Relaxed structures from a DFT study of an adlayer of NO on Mo/Si-terminated tetragonal MoSi2(110)

They can include metastable forms and reference structures, such as a clean host or a free molecule. Learned potentials proposed many of the starting structures, and made any amorphous part.

A slab (Mo28N11O11Si56), relaxed in rev-vdW-DF2 with the first 42 atoms held:
106
Lattice="12.0174 0 0 -6.0044 10.4182 0 0 0 22.5" pbc="T T F"
Si 10.746 0.245 6
Mo 8.155 0.744 6
Si 5.564 1.243 6
Si 3.021 1.733 6
Mo 0.43 2.232 6
Si 9.857 2.732 6
Si 7.314 3.222 6
Mo 4.723 3.721 6
Si 2.132 4.22 6
Si -0.411 4.71 6
Mo -3.002 5.209 6
Si 6.424 5.708 6
Si 3.881 6.198 6
Mo 1.29 6.697 6
Si -1.301 7.197 6
Si -3.844 7.686 6
Mo 5.583 8.186 6
Si 2.992 8.685 6
Si 0.449 9.175 6
Mo -2.142 9.674 6
Si -4.733 10.173 6
Mo 0 0 8.274
Si 9.426 0.499 8.274
Si 6.884 0.989 8.274
Mo 4.293 1.488 8.274
Si 1.702 1.988 8.274
Si -0.841 2.477 8.274
Mo 8.585 2.977 8.274
Si 5.994 3.476 8.274
Si 3.451 3.966 8.274
Mo 0.86 4.465 8.274
Si -1.731 4.964 8.274
Si 7.744 5.454 8.274
Mo 5.153 5.953 8.274
Si 2.562 6.452 8.274
Si 0.019 6.942 8.274
Mo -2.572 7.441 8.274
Si 6.854 7.941 8.274
Si 4.312 8.431 8.274
Mo 1.721 8.93 8.274
Si -0.871 9.429 8.274
Si -3.413 9.919 8.274
Si 10.748 0.25 10.513
Si 5.572 1.248 10.5
Si 3.022 1.731 10.496
Si 9.853 2.749 10.532
Si 7.328 3.212 10.53
Si 2.12 4.225 10.531
Si -0.396 4.707 10.533
Si 6.414 5.721 10.529
Si 3.888 6.181 10.533
Si -1.298 7.194 10.497
Si -3.846 7.69 10.506
Si 2.996 8.682 10.502
Si 0.437 9.182 10.513
Si -4.716 10.163 10.541
Mo 8.161 0.746 10.617
Mo 0.437 2.235 10.595
Mo 4.728 3.718 10.579
Mo -3.004 5.213 10.577
Mo 1.29 6.699 10.589
Mo 5.577 8.182 10.623
Mo -2.139 9.674 10.553
Mo 11.956 0.009 12.846
Si 6.78 0.846 12.837
Mo 4.309 1.46 12.841
Si 1.745 1.774 12.82
Si -0.834 2.421 12.8
Si 5.981 3.398 12.772
Si 3.384 3.81 12.762
Si -1.664 5.124 12.757
Si 7.766 5.533 12.783
Si 2.56 6.515 12.794
Si -0.019 7.146 12.838
Mo -2.552 7.464 12.83
Si 6.968 8.093 12.833
Mo 1.757 8.925 12.835
Si -0.906 9.439 12.765
Si 9.446 0.451 12.851
Mo 8.577 2.979 12.861
Mo 0.862 4.472 12.863
Mo 5.164 5.948 12.862
Si 4.284 8.475 12.861
Si -3.386 9.901 13.028
N -2.384 4.229 14.145
N 7.534 1.742 14.195
N 1.384 2.915 14.158
N 4.115 4.689 14.15
N 0.355 6.022 14.179
N 6.217 7.185 14.19
O 8.922 1.394 14.327
O -0.023 3.11 14.309
O 5.499 4.337 14.276
O 8.25 4.585 14.281
O 1.762 5.827 14.313
O 4.825 7.525 14.328
N 4.411 1.66 14.705
N -2.524 7.19 14.704
N 1.726 8.966 14.691
N 5.801 10.382 14.706
N -3.487 10.262 14.926
O -3.164 9.468 15.749
O 4.563 1.861 15.841
O -2.44 6.754 15.78
O 1.698 8.987 15.86
O 5.609 10.343 15.858

A slab (Mo28N11O11Si56), relaxed in rev-vdW-DF2 with the first 42 atoms held:
106
Lattice="12.0174 0 0 -6.0044 10.4182 0 0 0 22.5" pbc="T T F"
Si 10.746 0.245 6
Mo 8.155 0.744 6
Si 5.564 1.243 6
Si 3.021 1.733 6
Mo 0.43 2.232 6
Si 9.857 2.732 6
Si 7.314 3.222 6
Mo 4.723 3.721 6
Si 2.132 4.22 6
Si -0.411 4.71 6
Mo -3.002 5.209 6
Si 6.424 5.708 6
Si 3.881 6.198 6
Mo 1.29 6.697 6
Si -1.301 7.197 6
Si -3.844 7.686 6
Mo 5.583 8.186 6
Si 2.992 8.685 6
Si 0.449 9.175 6
Mo -2.142 9.674 6
Si -4.733 10.173 6
Mo 0 0 8.274
Si 9.426 0.499 8.274
Si 6.884 0.989 8.274
Mo 4.293 1.488 8.274
Si 1.702 1.988 8.274
Si -0.841 2.477 8.274
Mo 8.585 2.977 8.274
Si 5.994 3.476 8.274
Si 3.451 3.966 8.274
Mo 0.86 4.465 8.274
Si -1.731 4.964 8.274
Si 7.744 5.454 8.274
Mo 5.153 5.953 8.274
Si 2.562 6.452 8.274
Si 0.019 6.942 8.274
Mo -2.572 7.441 8.274
Si 6.854 7.941 8.274
Si 4.312 8.431 8.274
Mo 1.721 8.93 8.274
Si -0.871 9.429 8.274
Si -3.413 9.919 8.274
Si 10.733 0.248 10.543
Si 5.569 1.239 10.533
Si 3.017 1.738 10.505
Si 9.859 2.719 10.501
Si 7.323 3.224 10.501
Si 2.123 4.241 10.534
Si -0.396 4.689 10.521
Mo 9.013 5.197 10.472
Si 6.406 5.721 10.51
Si 3.886 6.184 10.537
Si -1.299 7.191 10.49
Si -3.849 7.683 10.507
Si 2.993 8.688 10.516
Si 0.443 9.183 10.525
Si -4.732 10.171 10.53
Mo 0.436 2.223 10.614
Mo 4.737 3.731 10.58
Mo 1.277 6.692 10.585
Mo 5.581 8.193 10.622
Mo -2.146 9.659 10.644
Mo 8.149 0.772 10.65
Si -1.736 4.947 12.605
Si 7.751 5.486 12.602
Mo 4.267 1.543 12.818
Si -0.947 2.346 12.825
Si 6.041 3.362 12.787
Si 3.398 3.852 12.756
Mo 5.157 5.96 12.85
Si 2.605 6.58 12.773
Si -0.032 7.027 12.823
Mo -2.577 7.276 12.844
Mo 1.724 8.89 12.825
Si 1.711 1.902 12.884
Mo 8.615 3.117 12.913
Mo 0.864 4.455 12.855
Si 6.985 8.053 12.859
Si 4.302 8.504 12.874
Si -0.823 9.444 12.898
Si -3.425 9.942 12.92
Mo 6.013 10.412 12.883
Si 9.414 0.437 12.972
Si 6.783 0.954 12.979
N -0.208 3.254 14.184
O 5.55 4.344 14.226
N 4.159 4.696 14.161
N 1.867 5.715 14.176
N 6.212 7.159 14.204
N 8.774 1.403 14.338
O 1.178 2.886 14.332
O 0.472 6.056 14.256
O 4.829 7.527 14.333
N -2.134 9.619 14.273
O 7.369 1.117 14.589
N 4.339 1.759 14.664
N 8.531 3.809 14.656
N -2.579 7.122 14.695
N 1.753 8.809 14.685
N 5.974 10.411 14.741
O -2.122 9.634 15.505
O 4.388 1.916 15.816
O 8.481 4.175 15.753
O 1.785 8.705 15.844
O -2.564 7.03 15.858
O 5.944 10.413 15.907

A slab (Mo28N12O12Si56), relaxed in rev-vdW-DF2 with the first 42 atoms held:
108
Lattice="12.0174 0 0 -6.0044 10.4182 0 0 0 22.5" pbc="T T F"
Si 10.746 0.245 6
Mo 8.155 0.744 6
Si 5.564 1.243 6
Si 3.021 1.733 6
Mo 0.43 2.232 6
Si 9.857 2.732 6
Si 7.314 3.222 6
Mo 4.723 3.721 6
Si 2.132 4.22 6
Si -0.411 4.71 6
Mo -3.002 5.209 6
Si 6.424 5.708 6
Si 3.881 6.198 6
Mo 1.29 6.697 6
Si -1.301 7.197 6
Si -3.844 7.686 6
Mo 5.583 8.186 6
Si 2.992 8.685 6
Si 0.449 9.175 6
Mo -2.142 9.674 6
Si -4.733 10.173 6
Mo 0 0 8.274
Si 9.426 0.499 8.274
Si 6.884 0.989 8.274
Mo 4.293 1.488 8.274
Si 1.702 1.988 8.274
Si -0.841 2.477 8.274
Mo 8.585 2.977 8.274
Si 5.994 3.476 8.274
Si 3.451 3.966 8.274
Mo 0.86 4.465 8.274
Si -1.731 4.964 8.274
Si 7.744 5.454 8.274
Mo 5.153 5.953 8.274
Si 2.562 6.452 8.274
Si 0.019 6.942 8.274
Mo -2.572 7.441 8.274
Si 6.854 7.941 8.274
Si 4.312 8.431 8.274
Mo 1.721 8.93 8.274
Si -0.871 9.429 8.274
Si -3.413 9.919 8.274
Si 5.561 1.237 10.533
Si 3.013 1.71 10.518
Si 9.856 2.719 10.497
Si 7.321 3.232 10.503
Si 2.126 4.227 10.532
Si -0.396 4.692 10.52
Mo 9.014 5.207 10.478
Si 6.408 5.729 10.512
Si 3.886 6.182 10.536
Si -1.3 7.198 10.493
Si -3.843 7.707 10.514
Si 2.999 8.692 10.508
Si 0.447 9.181 10.501
Si 10.732 0.244 10.556
Mo 8.14 0.78 10.624
Mo 0.429 2.239 10.609
Mo 4.735 3.722 10.582
Mo 1.283 6.682 10.575
Mo 5.577 8.183 10.603
Mo -2.122 9.657 10.587
Si -4.711 10.17 10.609
Si -1.736 4.96 12.607
Si 7.75 5.522 12.608
Mo 11.926 0.025 12.834
Si -0.961 2.38 12.822
Si 6.029 3.355 12.786
Si 3.388 3.828 12.757
Mo 0.861 4.454 12.849
Mo 5.157 5.964 12.84
Si 2.611 6.574 12.77
Si -0.019 7.024 12.807
Si 7.009 8.14 12.826
Mo 1.734 8.887 12.787
Si -0.777 9.434 12.788
Si 9.403 0.436 12.936
Mo 4.241 1.506 12.852
Si 1.688 1.837 12.864
Mo 8.6 3.139 12.908
Mo -2.569 7.305 12.859
Si 4.304 8.496 12.871
Si 6.787 0.95 12.956
Si -3.37 9.931 13.471
N 4.155 4.696 14.144
N 6.242 7.179 14.15
N -0.199 3.261 14.187
O 5.547 4.342 14.219
N 1.868 5.713 14.174
O 0.477 6.06 14.248
N 8.772 1.411 14.296
O 1.181 2.874 14.301
O 4.853 7.524 14.322
N -1.718 9.52 14.38
O 7.369 1.12 14.564
N 8.476 3.826 14.65
N 4.368 1.745 14.693
N -2.468 7.073 14.708
N 1.763 8.817 14.655
N 11.689 0.101 14.759
N -4.304 10.089 15.192
O -1.35 9.457 15.553
O 8.393 4.186 15.747
O 11.155 0.116 15.802
O 4.465 1.916 15.84
O -2.303 6.89 15.846
O 1.847 8.706 15.808
O -4.283 9.198 15.977

A slab (Mo28N12O12Si56), relaxed in rev-vdW-DF2 with the first 42 atoms held:
108
Lattice="12.0174 0 0 -6.0044 10.4182 0 0 0 22.5" pbc="T T F"
Si 10.746 0.245 6
Mo 8.155 0.744 6
Si 5.564 1.243 6
Si 3.021 1.733 6
Mo 0.43 2.232 6
Si 9.857 2.732 6
Si 7.314 3.222 6
Mo 4.723 3.721 6
Si 2.132 4.22 6
Si -0.411 4.71 6
Mo -3.002 5.209 6
Si 6.424 5.708 6
Si 3.881 6.198 6
Mo 1.29 6.697 6
Si -1.301 7.197 6
Si -3.844 7.686 6
Mo 5.583 8.186 6
Si 2.992 8.685 6
Si 0.449 9.175 6
Mo -2.142 9.674 6
Si -4.733 10.173 6
Mo 0 0 8.274
Si 9.426 0.499 8.274
Si 6.884 0.989 8.274
Mo 4.293 1.488 8.274
Si 1.702 1.988 8.274
Si -0.841 2.477 8.274
Mo 8.585 2.977 8.274
Si 5.994 3.476 8.274
Si 3.451 3.966 8.274
Mo 0.86 4.465 8.274
Si -1.731 4.964 8.274
Si 7.744 5.454 8.274
Mo 5.153 5.953 8.274
Si 2.562 6.452 8.274
Si 0.019 6.942 8.274
Mo -2.572 7.441 8.274
Si 6.854 7.941 8.274
Si 4.312 8.431 8.274
Mo 1.721 8.93 8.274
Si -0.871 9.429 8.274
Si -3.413 9.919 8.274
Si 10.732 0.249 10.531
Si 5.562 1.229 10.537
Si 3.016 1.715 10.514
Si 9.856 2.724 10.499
Si 7.321 3.227 10.506
Si 2.126 4.231 10.536
Si -0.396 4.695 10.525
Mo -3.002 5.207 10.481
Si 6.409 5.721 10.517
Si 3.889 6.178 10.535
Si -1.299 7.201 10.498
Si -3.843 7.701 10.516
Si 2.994 8.689 10.507
Si 0.432 9.184 10.531
Mo 8.145 0.777 10.629
Mo 0.433 2.229 10.608
Mo 4.736 3.718 10.584
Mo 1.282 6.683 10.574
Mo 5.583 8.189 10.605
Mo -2.14 9.657 10.585
Si -4.712 10.168 10.567
Si -1.736 4.974 12.62
Si 7.759 5.519 12.619
Mo 11.957 0.013 12.844
Mo 4.257 1.483 12.829
Si -0.954 2.375 12.817
Si 6.032 3.335 12.794
Si 3.401 3.818 12.767
Mo 5.156 5.953 12.842
Si 2.611 6.565 12.763
Si -0.014 7.044 12.813
Si 6.998 8.106 12.846
Si 4.304 8.49 12.848
Mo 1.757 8.884 12.789
Si 9.403 0.446 12.934
Si 1.697 1.868 12.877
Mo 8.61 3.138 12.91
Mo 0.866 4.453 12.851
Mo -2.557 7.33 12.859
Si -0.841 9.436 12.934
Si 6.778 0.916 12.95
Si -3.433 9.957 13.132
N -0.203 3.258 14.186
O 5.555 4.337 14.221
N 4.162 4.686 14.158
N 1.871 5.713 14.174
O 0.479 6.061 14.244
N 6.225 7.167 14.169
N 8.768 1.402 14.308
O 1.18 2.878 14.316
O 4.841 7.527 14.314
O 7.364 1.111 14.558
N 11.796 0.054 14.703
N 4.381 1.693 14.697
N 8.487 3.798 14.664
N -2.496 7.103 14.718
N 1.924 8.82 14.653
N -1.348 9.456 14.791
N -3.306 10.028 15.119
O -0.726 9.093 15.738
O 4.548 1.988 15.81
O 8.403 4.134 15.768
O -2.334 6.828 15.842
O 2.172 8.73 15.785
O -3.831 9.219 15.827
O 11.609 0.12 15.85

A slab (Mo28N12O12Si56), relaxed in rev-vdW-DF2 with the first 42 atoms held:
108
Lattice="12.0174 0 0 -6.0044 10.4182 0 0 0 22.5" pbc="T T F"
Si 10.746 0.245 6
Mo 8.155 0.744 6
Si 5.564 1.243 6
Si 3.021 1.733 6
Mo 0.43 2.232 6
Si 9.857 2.732 6
Si 7.314 3.222 6
Mo 4.723 3.721 6
Si 2.132 4.22 6
Si -0.411 4.71 6
Mo -3.002 5.209 6
Si 6.424 5.708 6
Si 3.881 6.198 6
Mo 1.29 6.697 6
Si -1.301 7.197 6
Si -3.844 7.686 6
Mo 5.583 8.186 6
Si 2.992 8.685 6
Si 0.449 9.175 6
Mo -2.142 9.674 6
Si -4.733 10.173 6
Mo 0 0 8.274
Si 9.426 0.499 8.274
Si 6.884 0.989 8.274
Mo 4.293 1.488 8.274
Si 1.702 1.988 8.274
Si -0.841 2.477 8.274
Mo 8.585 2.977 8.274
Si 5.994 3.476 8.274
Si 3.451 3.966 8.274
Mo 0.86 4.465 8.274
Si -1.731 4.964 8.274
Si 7.744 5.454 8.274
Mo 5.153 5.953 8.274
Si 2.562 6.452 8.274
Si 0.019 6.942 8.274
Mo -2.572 7.441 8.274
Si 6.854 7.941 8.274
Si 4.312 8.431 8.274
Mo 1.721 8.93 8.274
Si -0.871 9.429 8.274
Si -3.413 9.919 8.274
Si 10.732 0.251 10.53
Si 5.561 1.231 10.542
Si 3.016 1.718 10.515
Si 9.857 2.726 10.5
Si 7.323 3.228 10.507
Si 2.125 4.23 10.538
Si -0.398 4.696 10.528
Mo -3.001 5.21 10.484
Si 6.411 5.722 10.518
Si 3.889 6.178 10.534
Si -1.297 7.202 10.493
Si -3.843 7.701 10.512
Si 2.993 8.69 10.506
Si 0.433 9.185 10.53
Mo 8.145 0.778 10.628
Mo 0.433 2.23 10.609
Mo 4.736 3.719 10.587
Mo 1.283 6.684 10.573
Mo 5.583 8.189 10.604
Mo -2.14 9.661 10.589
Si -4.713 10.171 10.566
Si -1.739 4.98 12.629
Si 7.765 5.523 12.624
Mo 11.955 0.011 12.839
Mo 4.261 1.488 12.842
Si -0.952 2.374 12.819
Si 6.034 3.34 12.791
Si 3.397 3.818 12.769
Mo 5.157 5.955 12.841
Si 2.61 6.563 12.764
Si -0.015 7.044 12.807
Mo -2.559 7.343 12.848
Si 6.991 8.098 12.842
Si 4.3 8.49 12.842
Mo 1.758 8.883 12.788
Si 9.405 0.446 12.929
Si 1.698 1.86 12.887
Mo 8.61 3.138 12.911
Mo 0.865 4.455 12.852
Si -0.834 9.428 12.925
Si 6.783 0.919 12.956
Si -3.433 9.925 13.096
N -0.204 3.259 14.189
O 5.553 4.339 14.22
N 4.16 4.689 14.156
N 1.867 5.715 14.176
O 0.475 6.066 14.242
N 6.22 7.171 14.172
N 8.776 1.401 14.306
O 1.178 2.883 14.318
O 4.834 7.529 14.31
O 7.375 1.106 14.562
N 4.413 1.712 14.696
N 8.487 3.795 14.666
N -2.488 7.169 14.727
N 1.931 8.802 14.652
N 5.773 10.412 14.697
N -1.359 9.386 14.778
N -3.402 9.655 15.099
O -0.66 9.261 15.733
O 2.415 0.172 15.82
O 4.611 1.95 15.819
O 8.405 4.129 15.771
O -2.354 6.859 15.844
O 2.193 8.682 15.778
O 5.565 10.417 15.842

A slab (Mo28N12O12Si56), relaxed in rev-vdW-DF2 with the first 42 atoms held:
108
Lattice="12.0174 0 0 -6.0044 10.4182 0 0 0 22.5" pbc="T T F"
Si 10.746 0.245 6
Mo 8.155 0.744 6
Si 5.564 1.243 6
Si 3.021 1.733 6
Mo 0.43 2.232 6
Si 9.857 2.732 6
Si 7.314 3.222 6
Mo 4.723 3.721 6
Si 2.132 4.22 6
Si -0.411 4.71 6
Mo -3.002 5.209 6
Si 6.424 5.708 6
Si 3.881 6.198 6
Mo 1.29 6.697 6
Si -1.301 7.197 6
Si -3.844 7.686 6
Mo 5.583 8.186 6
Si 2.992 8.685 6
Si 0.449 9.175 6
Mo -2.142 9.674 6
Si -4.733 10.173 6
Mo 0 0 8.274
Si 9.426 0.499 8.274
Si 6.884 0.989 8.274
Mo 4.293 1.488 8.274
Si 1.702 1.988 8.274
Si -0.841 2.477 8.274
Mo 8.585 2.977 8.274
Si 5.994 3.476 8.274
Si 3.451 3.966 8.274
Mo 0.86 4.465 8.274
Si -1.731 4.964 8.274
Si 7.744 5.454 8.274
Mo 5.153 5.953 8.274
Si 2.562 6.452 8.274
Si 0.019 6.942 8.274
Mo -2.572 7.441 8.274
Si 6.854 7.941 8.274
Si 4.312 8.431 8.274
Mo 1.721 8.93 8.274
Si -0.871 9.429 8.274
Si -3.413 9.919 8.274
Si 10.732 0.251 10.533
Si 5.565 1.23 10.535
Si 3.019 1.715 10.507
Si 9.857 2.724 10.504
Si 7.324 3.226 10.512
Si 2.12 4.223 10.529
Si -0.394 4.704 10.537
Mo -2.999 5.206 10.491
Si 6.409 5.723 10.518
Si 3.889 6.178 10.526
Si -1.297 7.198 10.504
Si -3.844 7.701 10.512
Si 2.994 8.687 10.508
Si 0.434 9.183 10.531
Mo 8.146 0.778 10.633
Mo 0.426 2.228 10.61
Mo 4.741 3.717 10.578
Mo 1.285 6.685 10.57
Mo 5.58 8.187 10.604
Mo -2.14 9.656 10.583
Si -4.713 10.164 10.564
Si -1.734 4.984 12.649
Si 7.749 5.514 12.622
Si 3.402 3.815 12.73
Mo 11.957 0.008 12.842
Mo 4.262 1.483 12.823
Si 1.712 1.829 12.847
Si -0.932 2.396 12.839
Si 6.026 3.348 12.812
Mo 0.882 4.449 12.845
Mo 5.141 5.952 12.841
Si 2.571 6.523 12.763
Si -0.034 7.097 12.82
Mo -2.576 7.338 12.846
Si 6.984 8.104 12.841
Si 4.294 8.483 12.846
Mo 1.768 8.877 12.793
Si 9.41 0.453 12.93
Si 6.782 0.917 12.948
Mo 8.615 3.144 12.925
Si -0.844 9.453 12.939
Si -3.428 9.942 13.131
N 4.115 4.694 14.139
N -0.164 3.229 14.234
O 5.508 4.345 14.242
N 0.357 6.005 14.182
N 6.216 7.163 14.164
N 8.774 1.399 14.311
O 1.228 2.883 14.264
O 1.763 5.795 14.262
O 4.829 7.523 14.31
O 7.369 1.11 14.555
N 11.791 0.046 14.701
N 4.371 1.693 14.692
N 8.485 3.792 14.682
N -2.529 7.104 14.707
N 1.935 8.826 14.656
N -1.354 9.439 14.8
N -3.292 10.033 15.116
O -0.751 9.051 15.747
O 11.604 0.108 15.848
O 4.532 1.994 15.805
O 8.391 4.119 15.788
O -2.385 6.833 15.832
O 2.169 8.752 15.793
O -3.829 9.238 15.833

A slab (Mo28N14O14Si56), relaxed in rev-vdW-DF2 with the first 42 atoms held:
112
Lattice="12.0174 0 0 -6.0044 10.4182 0 0 0 22.5" pbc="T T F"
Si 10.746 0.245 6
Mo 8.155 0.744 6
Si 5.564 1.243 6
Si 3.021 1.733 6
Mo 0.43 2.232 6
Si 9.857 2.732 6
Si 7.314 3.222 6
Mo 4.723 3.721 6
Si 2.132 4.22 6
Si -0.411 4.71 6
Mo -3.002 5.209 6
Si 6.424 5.708 6
Si 3.881 6.198 6
Mo 1.29 6.697 6
Si -1.301 7.197 6
Si -3.844 7.686 6
Mo 5.583 8.186 6
Si 2.992 8.685 6
Si 0.449 9.175 6
Mo -2.142 9.674 6
Si -4.733 10.173 6
Mo 0 0 8.274
Si 9.426 0.499 8.274
Si 6.884 0.989 8.274
Mo 4.293 1.488 8.274
Si 1.702 1.988 8.274
Si -0.841 2.477 8.274
Mo 8.585 2.977 8.274
Si 5.994 3.476 8.274
Si 3.451 3.966 8.274
Mo 0.86 4.465 8.274
Si -1.731 4.964 8.274
Si 7.744 5.454 8.274
Mo 5.153 5.953 8.274
Si 2.562 6.452 8.274
Si 0.019 6.942 8.274
Mo -2.572 7.441 8.274
Si 6.854 7.941 8.274
Si 4.312 8.431 8.274
Mo 1.721 8.93 8.274
Si -0.871 9.429 8.274
Si -3.413 9.919 8.274
Si 10.727 0.254 10.528
Si 5.571 1.215 10.537
Si 3.024 1.72 10.52
Si 9.861 2.76 10.508
Si 7.323 3.225 10.488
Si 2.113 4.231 10.535
Mo -2.995 5.217 10.483
Si 6.415 5.725 10.509
Si 3.886 6.174 10.515
Mo 1.295 6.684 10.536
Si -1.285 7.186 10.543
Si -3.839 7.694 10.508
Si 2.987 8.687 10.487
Si 0.428 9.156 10.534
Mo 8.152 0.757 10.595
Mo 0.432 2.23 10.611
Mo 4.737 3.704 10.584
Si -0.414 4.728 10.611
Mo 5.57 8.194 10.58
Mo -2.148 9.665 10.566
Si -4.718 10.17 10.553
Si 7.764 5.489 12.602
Si 2.583 6.542 12.693
Si -0.991 2.356 12.823
Mo 8.566 3.123 12.801
Si 6.058 3.344 12.766
Si 3.416 3.837 12.765
Mo 5.146 5.958 12.806
Mo -2.653 7.413 12.829
Si 6.942 8.08 12.777
Si 4.281 8.52 12.798
Mo 1.76 8.864 12.765
Mo 5.976 10.412 12.837
Mo 4.278 1.484 12.866
Si 1.697 1.867 12.867
Mo 0.897 4.428 12.853
Si -1.729 4.993 12.906
Si -0.869 9.519 12.921
Si 9.404 0.51 12.991
Si 6.858 0.945 12.965
Si -3.406 9.905 13.058
Si -0.081 7.169 13.247
N 1.979 5.657 14.144
N 6.181 7.184 14.136
N -0.197 3.218 14.168
O 5.597 4.351 14.176
N 4.2 4.685 14.16
O 1.178 2.845 14.319
O 4.796 7.537 14.255
O 0.606 5.971 14.36
N -0.628 8.508 14.561
N 1.972 8.628 14.617
N 4.265 1.852 14.714
N 8.396 3.23 14.683
N -3.009 7.307 14.728
N 5.943 10.205 14.697
N 8.801 0.681 14.842
N 7.434 0.821 14.822
N 2.514 0.165 14.936
N -2.091 5.289 14.892
O 2.113 8.403 15.749
O 4.26 2.196 15.821
O 8.221 3.284 15.833
O -3.278 7.509 15.845
O -0.739 8.705 15.753
O 5.926 9.962 15.833
O 9.438 0.656 15.901
O 6.767 0.921 15.858
O -1.456 5.187 15.865
O -3.16 10.15 15.977

A slab (Mo28N14O14Si56), relaxed in rev-vdW-DF2 with the first 42 atoms held:
112
Lattice="12.0174 0 0 -6.0044 10.4182 0 0 0 22.5" pbc="T T F"
Si 10.746 0.245 6
Mo 8.155 0.744 6
Si 5.564 1.243 6
Si 3.021 1.733 6
Mo 0.43 2.232 6
Si 9.857 2.732 6
Si 7.314 3.222 6
Mo 4.723 3.721 6
Si 2.132 4.22 6
Si -0.411 4.71 6
Mo -3.002 5.209 6
Si 6.424 5.708 6
Si 3.881 6.198 6
Mo 1.29 6.697 6
Si -1.301 7.197 6
Si -3.844 7.686 6
Mo 5.583 8.186 6
Si 2.992 8.685 6
Si 0.449 9.175 6
Mo -2.142 9.674 6
Si -4.733 10.173 6
Mo 0 0 8.274
Si 9.426 0.499 8.274
Si 6.884 0.989 8.274
Mo 4.293 1.488 8.274
Si 1.702 1.988 8.274
Si -0.841 2.477 8.274
Mo 8.585 2.977 8.274
Si 5.994 3.476 8.274
Si 3.451 3.966 8.274
Mo 0.86 4.465 8.274
Si -1.731 4.964 8.274
Si 7.744 5.454 8.274
Mo 5.153 5.953 8.274
Si 2.562 6.452 8.274
Si 0.019 6.942 8.274
Mo -2.572 7.441 8.274
Si 6.854 7.941 8.274
Si 4.312 8.431 8.274
Mo 1.721 8.93 8.274
Si -0.871 9.429 8.274
Si -3.413 9.919 8.274
Si 10.736 0.255 10.539
Si 5.554 1.212 10.508
Si 3.017 1.718 10.53
Si 9.856 2.74 10.525
Si 7.321 3.229 10.508
Si 2.127 4.222 10.521
Mo -2.988 5.212 10.513
Si 6.425 5.725 10.52
Si 3.905 6.186 10.489
Mo 1.286 6.709 10.509
Si -1.286 7.201 10.541
Si -3.837 7.689 10.502
Si 2.993 8.682 10.499
Mo 8.145 0.731 10.625
Mo 0.431 2.25 10.641
Mo 4.728 3.704 10.608
Si -0.427 4.733 10.553
Mo 5.575 8.185 10.576
Si 0.425 9.171 10.55
Mo -2.151 9.67 10.552
Si -4.712 10.176 10.55
Si 7.773 5.464 12.634
Si 2.59 6.398 12.565
Si 6.835 1.098 12.764
Si 6.027 3.453 12.809
Si 3.332 3.815 12.827
Mo 5.157 5.949 12.814
Mo -2.653 7.406 12.838
Si 6.96 8.077 12.758
Si 4.313 8.511 12.786
Mo 5.988 10.38 12.838
Mo 4.334 1.46 12.883
Si 1.709 1.917 12.938
Si -0.89 2.54 12.879
Mo 8.545 3.085 12.884
Mo 0.929 4.604 12.853
Si -0.038 6.969 12.93
Mo 1.822 8.793 12.896
Si -0.881 9.398 12.94
Si 9.439 0.537 13.03
Si -1.68 4.971 12.978
Si -3.385 9.921 13.04
N 7.565 0.167 14.148
N 6.205 7.17 14.111
N 4.12 4.73 14.15
O 4.814 7.527 14.24
N 0.401 2.321 14.264
O 5.511 4.377 14.275
N 2.107 8.069 14.601
N -0.51 8.288 14.582
N 4.532 1.724 14.72
N 8.285 3.175 14.744
N 1.225 4.721 14.708
N -3.009 7.358 14.718
N 5.967 10.043 14.678
N 2.495 0.182 14.902
N 9.828 1.137 14.911
N -1.982 5.277 14.891
O 7.33 0.205 15.369
O 0.371 2.307 15.491
O -1.088 5.392 15.664
O 2.214 7.729 15.708
O 1.589 4.695 15.814
O -3.278 7.525 15.839
O -0.557 8.415 15.77
O 5.897 9.725 15.802
O 4.67 1.911 15.862
O 8.042 3.231 15.886
O -3.095 10.181 15.927
O 9.422 0.836 15.967
